Relaxed crystal structures

Cs4TeO5 (I4), relaxed in HSE06:
{"group": "I4", "cell": {"a": 8.915, "c": 6.16}, "sites": [["Cs", "8c", 0.1066, 0.2962, 0], ["Te", "2a", 0, 0, 0.4676], ["O", "2a", 0, 0, 0.167], ["O", "8c", 0.0666, 0.1991, 0.5289]]}

Cs2Te2O5 (Amm2), relaxed in r2SCAN:
{"group": "Amm2", "cell": {"a": 8.094, "b": 7.087, "c": 7.018}, "sites": [["Cs", "2a", 0, 0, 0.51], ["Cs", "2b", 0.5, 0, 0.5108], ["Te", "4c", 0.2384, 0, 0.0265], ["O", "2a", 0, 0, -0.0331], ["O", "8f", 0.2513, 0.1999, 0.1929]]}

Cs2Te2O5 (Amm2), relaxed in HSE06:
{"group": "Amm2", "cell": {"a": 8.179, "b": 7.161, "c": 7.129}, "sites": [["Cs", "2a", 0, 0, 0.5134], ["Cs", "2b", 0.5, 0, 0.51], ["Te", "4c", 0.2346, 0, 0.028], ["O", "2a", 0, 0, -0.0291], ["O", "8f", 0.2495, 0.1973, 0.1895]]}

Cs2Po2O5 (Amm2), relaxed in HSE06:
{"group": "Amm2", "cell": {"a": 8.737, "b": 6.858, "c": 6.829}, "sites": [["Cs", "2a", 0, 0, 0.513], ["Cs", "2b", 0.5, 0, 0.509], ["Po", "4c", 0.2346, 0, 0.0249], ["O", "2a", 0, 0, -0.0031], ["O", "8f", 0.2576, 0.2135, 0.2113]]}

CsBiO2 (P-3m1), relaxed in r2SCAN:
{"group": "P-3m1", "cell": {"a": 6.438, "c": 7.885}, "sites": [["Cs", "1a", 0, 0, 0], ["Cs", "2d", "1/3", "2/3", 0.3444], ["Bi", "1b", 0, 0, 0.5], ["Bi", "2d", "1/3", "2/3", 0.8014], ["O", "6i", 0.1702, 0.8298, 0.6794]]}

Cs3BiTeO6 (R3m), relaxed in HSE06:
{"group": "R3m", "cell": {"a": 6.226, "c": 21.047}, "sites": [["Te", "3a", 0, 0, 0], ["Bi", "3a", 0, 0, 0.7685], ["Cs", "3a", 0, 0, 0.3884], ["Cs", "3a", 0, 0, 0.598], ["Cs", "3a", 0, 0, 0.1954], ["O", "9b", 0.8472, 0.1528, 0.065], ["O", "9b", 0.1483, 0.8517, 0.9563]]}

Cs3Tl(TeO3)2 (P3), relaxed in r2SCAN:
{"group": "P3", "cell": {"a": 6.68, "c": 7.914}, "sites": [["Cs", "1a", 0, 0, 0], ["Cs", "1a", 0, 0, 0.5099], ["Tl", "1b", "1/3", "2/3", 0.8813], ["Cs", "1c", "2/3", "1/3", 0.1467], ["Te", "1b", "1/3", "2/3", 0.351], ["Te", "1c", "2/3", "1/3", 0.6713], ["O", "3d", 0.2352, 0.3841, 0.2448], ["O", "3d", 0.6778, 0.5881, 0.7768]]}

Cs3Tl(TeO3)2 (P3m1), relaxed in HSE06:
{"group": "P3m1", "cell": {"a": 6.627, "c": 8.171}, "sites": [["Cs", "1a", 0, 0, 0], ["Cs", "1b", "1/3", "2/3", 0.2705], ["Cs", "1c", "2/3", "1/3", 0.6805], ["Tl", "1a", 0, 0, 0.4646], ["Te", "1b", "1/3", "2/3", 0.8185], ["Te", "1c", "2/3", "1/3", 0.2062], ["O", "3d", 0.4768, 0.5232, 0.9203], ["O", "3d", 0.811, 0.189, 0.3146]]}

Cs2Te2O5 (Imm2), relaxed in r2SCAN:
{"group": "Imm2", "cell": {"a": 8.082, "b": 7.09, "c": 7.056}, "sites": [["Cs", "2a", 0, 0, 0.5026], ["Cs", "2b", 0, 0.5, 0], ["Te", "4c", 0.2369, 0, 0.0182], ["O", "2a", 0, 0, -0.0521], ["O", "8e", 0.2435, 0.1999, 0.1839]]}

Cs3Tl(TeO3)2 (Cm), relaxed in HSE06:
{"group": "Cm", "cell": {"a": 11.575, "b": 6.622, "c": 8.095, "beta": 87.64}, "sites": [["Tl", "2a", 0.01, 0, 0.98], ["Te", "2a", 0.3265, 0, 0.284], ["Te", "2a", 0.6546, 0, 0.6922], ["Cs", "2a", -0.0084, 0, 0.505], ["Cs", "2a", 0.6783, 0, 0.1604], ["Cs", "2a", 0.3204, 0, 0.7794], ["O", "2a", 0.2008, 0, 0.1484], ["O", "4b", 0.2943, 0.2173, 0.4205], ["O", "2a", 0.7928, 0, 0.7975], ["O", "4b", 0.5791, 0.2176, 0.798]]}
